Relaxed surfaces of Ga2GeTe (I-42d)

Miller indices refer to the conventional cell with roughly a = 6.0 Å, c = 12.1 Å. A slab's termination, or an adsorbate's site, needn't be the most stable one. Unless it was free, the lattice is the bulk crystal's, which may come from another functional.

A (110) slab (12 Ga, 6 Ge and 6 Te atoms), relaxed in r2SCAN+rVV10:
24
Lattice="7.2729 0 0 -2.4312 6.8545 0 0 0 25.1223" pbc="T T F"
Ge -1.137 3.225 6.85
Te 3.663 0.049 7.226
Ga -0.984 5.503 7.7
Ga 3.97 2.695 7.877
Ga 0.018 2.798 9.027
Te 7.202 0.066 9.409
Ge 2.321 3.509 9.449
Ga 2.224 5.94 9.564
Ga 3.412 2.489 11.39
Te 5.978 3.471 11.432
Ge 3.567 0.063 11.508
Ga -1.172 6.185 11.716
Ga 2.464 6.185 13.407
Ge 7.204 0.063 13.615
Ga -0.224 2.489 13.732
Te 2.342 3.471 13.691
Ga -1.413 5.94 15.558
Te 3.565 0.066 15.713
Ge 5.958 3.509 15.673
Ga 3.655 2.798 16.095
Ga 0.334 2.695 17.245
Ga 2.653 5.503 17.422
Te 0.026 0.049 17.896
Ge 2.499 3.225 18.272

A (102) slab (20 Ga, 10 Ge and 10 Te atoms), relaxed in r2SCAN+rVV10:
40
Lattice="5.9341 0 0 0 16.793 0 0 0 23.0289" pbc="T T F"
Ge 3.254 6.36 6.909
Ge 3.113 10.59 6.862
Te 2.989 2.099 7.221
Te 2.933 14.683 7.191
Ga 2.095 8.476 7.575
Ga 1.893 4.533 7.718
Ga 1.683 12.293 7.847
Ga 1.588 16.78 7.967
Ga 4.272 10.678 9.051
Ga 4.014 6.363 9.291
Te 5.842 8.418 9.303
Ge 5.785 12.564 9.397
Ga 4.55 14.652 9.378
Te 5.807 4.207 9.456
Ge 5.728 16.771 9.537
Ga 4.315 1.944 9.625
Ga 1.352 0.159 11.435
Ga 1.662 4.2 11.514
Ge 2.862 6.32 11.453
Te 2.859 10.51 11.484
Ga 1.075 12.597 11.514
Te 2.859 14.684 11.545
Ge 2.862 2.081 11.576
Ga 1.352 8.242 11.594
Ga 4.315 6.457 13.404
Ge 5.728 8.423 13.491
Te 5.807 4.194 13.573
Ge 5.785 12.63 13.632
Ga 4.014 2.038 13.738
Ga 4.55 10.542 13.651
Te 5.842 16.776 13.726
Ga 4.272 14.516 13.978
Ga 1.588 8.414 15.062
Ga 1.683 12.901 15.182
Ga 1.893 3.868 15.311
Ga 2.095 16.718 15.454
Te 2.989 6.302 15.808
Te 2.933 10.511 15.838
Ge 3.254 2.041 16.12
Ge 3.113 14.604 16.167

A (101) slab (12 Ga, 6 Ge and 6 Te atoms), relaxed in r2SCAN+rVV10 with the first 10 atoms held:
24
Lattice="5.9341 0 0 -2.967 6.6401 0 0 0 29.2871" pbc="T T F"
Ga -1.484 4.772 11.54
Te 0 2.663 12.439
Ga 4.187 0.671 13.102
Te 2.967 5.32 13.766
Ga 1.484 3.211 14.665
Ge 2.967 1.337 15.093
Ga -1.22 5.986 15.757
Ge 0 3.994 16.42
Ga 4.451 2.12 16.848
Te 0 0.011 17.747
Te 0.146 5.289 7.07
Te 0.115 1.264 8.314
Ga -1.186 3.566 8.372
Ga 1.49 5.938 9.237
Ge 2.881 4.004 9.834
Ga 1.729 1.921 10.361
Ge 0.041 6.618 11.099
Ga 1.223 4.676 18.395
Te 2.977 2.642 19.162
Ga 1.367 0.559 20.028
Ge -0.101 5.266 20.399
Ga -0.889 2.993 20.894
Ga 1.601 6.477 21.565
Ge 0.356 1.343 22.215

A (211) slab (16 Ga, 8 Ge and 8 Te atoms), relaxed in r2SCAN+rVV10 with the first 13 atoms held:
32
Lattice="7.2729 0 0 0.0103 11.105 0 0 0 24.0664" pbc="T T F"
Ga 0.115 6.929 10.159
Te 1.216 2.38 10.367
Ga 5.958 3.244 10.921
Te 0.01 9.52 11.015
Ga 4.752 10.524 11.224
Ge 6.068 5.554 11.662
Ga 3.752 6.276 11.756
Ge 4.852 1.588 12.31
Ga 2.536 2.17 12.749
Te 3.647 8.727 12.957
Ga 1.116 9.591 13.511
Te 2.431 4.761 13.605
Ga 7.173 5.765 13.814
Ge 7.135 10.4 6.935
Te 6.333 7.797 7.696
Ga 5.217 0.445 7.973
Te 5.104 3.14 8.255
Ga 3.912 8.11 8.629
Ga 1.109 10.988 9.038
Ge 3.463 10.402 9.118
Ga 2.86 4.089 9.182
Ge 2.476 6.42 9.635
Ge 1.232 0.822 14.344
Ga 6.17 1.555 14.393
Ge 7.142 7.979 14.903
Ga 4.745 8.412 15.548
Te 6.28 3.954 15.609
Ga 2.926 1.838 15.897
Ga 3.661 4.434 16.079
Te 4.905 0.041 16.313
Ga 1.688 7.378 16.357
Ge 3.773 6.729 17.307
